Relaxed crystal structures

Hf8MnB18 (R-3m), relaxed in r2SCAN:
{"group": "R-3m", "cell": {"a": 9.371, "c": 10.412}, "sites": [["Mn", "3a", 0, 0, 0], ["Hf", "6c", 0, 0, 0.3347], ["Hf", "18f", 0.3319, 0, 0], ["B", "18h", 0.1106, 0.8894, 0.1671], ["B", "18h", 0.1116, 0.8884, 0.4997], ["B", "18h", 0.1106, 0.8894, 0.8338]]}

Ti8MnB18 (R-3m), relaxed in r2SCAN:
{"group": "R-3m", "cell": {"a": 9.065, "c": 9.657}, "sites": [["Mn", "3a", 0, 0, 0], ["Ti", "6c", 0, 0, 0.3342], ["Ti", "18f", 0.3335, 0, 0], ["B", "18h", 0.111, 0.889, 0.1677], ["B", "18h", 0.1113, 0.8887, 0.5], ["B", "18h", 0.111, 0.889, 0.8332]]}

Hf8CrB18 (R-3m), relaxed in r2SCAN:
{"group": "R-3m", "cell": {"a": 9.364, "c": 10.382}, "sites": [["Cr", "3a", 0, 0, 0], ["Hf", "6c", 0, 0, 0.3343], ["Hf", "18f", 0.3322, 0, 0], ["B", "18h", 0.1099, 0.8901, 0.1656], ["B", "18h", 0.1117, 0.8883, 0.4999], ["B", "18h", 0.1106, 0.8894, 0.8341]]}

MnAl8B18 (R-3m), relaxed in r2SCAN:
{"group": "R-3m", "cell": {"a": 8.979, "c": 9.794}, "sites": [["Mn", "3a", 0, 0, 0], ["Al", "6c", 0, 0, 0.3325], ["Al", "18f", 0.3301, 0, 0], ["B", "18h", 0.1114, 0.8886, 0.1683], ["B", "18h", 0.111, 0.889, 0.4998], ["B", "18h", 0.1112, 0.8888, 0.8321]]}

Ta8MnB18 (R-3m), relaxed in r2SCAN:
{"group": "R-3m", "cell": {"a": 9.24, "c": 9.924}, "sites": [["Mn", "3a", 0, 0, 0], ["Ta", "6c", 0, 0, 0.337], ["Ta", "18f", 0.3339, 0, 0], ["B", "18h", 0.1101, 0.8899, 0.1641], ["B", "18h", 0.1118, 0.8882, 0.5006], ["B", "18h", 0.1107, 0.8893, 0.8345]]}

Hf2Ti6MnB18 (R-3m), relaxed in r2SCAN:
{"group": "R-3m", "cell": {"a": 9.152, "c": 9.874}, "sites": [["Mn", "3a", 0, 0, 0], ["Hf", "6c", 0, 0, 0.333], ["Ti", "18f", 0.3331, 0, 0], ["B", "18h", 0.1115, 0.8885, 0.1652], ["B", "18h", 0.1128, 0.8872, 0.5002], ["B", "18h", 0.1118, 0.8882, 0.8353]]}

HfTi7MnB18 (R3m), relaxed in r2SCAN:
{"group": "R3m", "cell": {"a": 9.109, "c": 9.767}, "sites": [["Mn", "3a", 0, 0, -0.0008], ["Hf", "3a", 0, 0, 0.3339], ["Ti", "3a", 0, 0, 0.6667], ["Ti", "18c", 0.3335, 0.0003, 0.0001], ["B", "9b", 0.1118, 0.8882, 0.1655], ["B", "9b", 0.8879, 0.1121, 0.1645], ["B", "9b", 0.1122, 0.8878, 0.5027], ["B", "9b", 0.8881, 0.1119, 0.5025], ["B", "9b", 0.1107, 0.8893, 0.8329], ["B", "9b", 0.8893, 0.1107, 0.8325]]}

HfTi7MnB18 (C2), relaxed in r2SCAN:
{"group": "C2", "cell": {"a": 8.367, "b": 9.105, "c": 6.188, "beta": 97.09}, "sites": [["Hf", "2a", 0, 0, 0], ["Ti", "2a", 0, 0.6658, 0], ["Ti", "4c", 0.1657, 0.4994, 0.6655], ["Ti", "4c", 0.1657, 0.8325, 0.6652], ["Ti", "4c", 0.1668, 0.1661, 0.6665], ["Mn", "2a", 0, 0.3334, 0], ["B", "4c", 0.0562, 0.3329, 0.3898], ["B", "4c", 0.0558, 0.6654, 0.3892], ["B", "4c", 0.0575, 0.9996, 0.3926], ["B", "4c", 0.1119, 0.4993, 0.2795], ["B", "4c", 0.1133, 0.8313, 0.2806], ["B", "4c", 0.1149, 0.1672, 0.2831], ["B", "4c", 0.2185, 0.4991, 0.0552], ["B", "4c", 0.2241, 0.8315, 0.0559], ["B", "4c", 0.2256, 0.1668, 0.058]]}

HfTi7MnB18 (P6mm), relaxed in r2SCAN:
{"group": "P6mm", "cell": {"a": 3.037, "c": 29.023}, "sites": [["Mn", "1a", 0, 0, -0.0002], ["Hf", "1a", 0, 0, 0.4444], ["Ti", "1a", 0, 0, 0.1063], ["Ti", "1a", 0, 0, 0.2172], ["Ti", "1a", 0, 0, 0.328], ["Ti", "1a", 0, 0, 0.5608], ["Ti", "1a", 0, 0, 0.6715], ["Ti", "1a", 0, 0, 0.7824], ["Ti", "1a", 0, 0, 0.8933], ["B", "2b", "1/3", "2/3", 0.0521], ["B", "2b", "1/3", "2/3", 0.162], ["B", "2b", "1/3", "2/3", 0.2726], ["B", "2b", "1/3", "2/3", 0.3832], ["B", "2b", "1/3", "2/3", 0.5056], ["B", "2b", "1/3", "2/3", 0.6162], ["B", "2b", "1/3", "2/3", 0.7269], ["B", "2b", "1/3", "2/3", 0.8376], ["B", "2b", "1/3", "2/3", 0.9475]]}
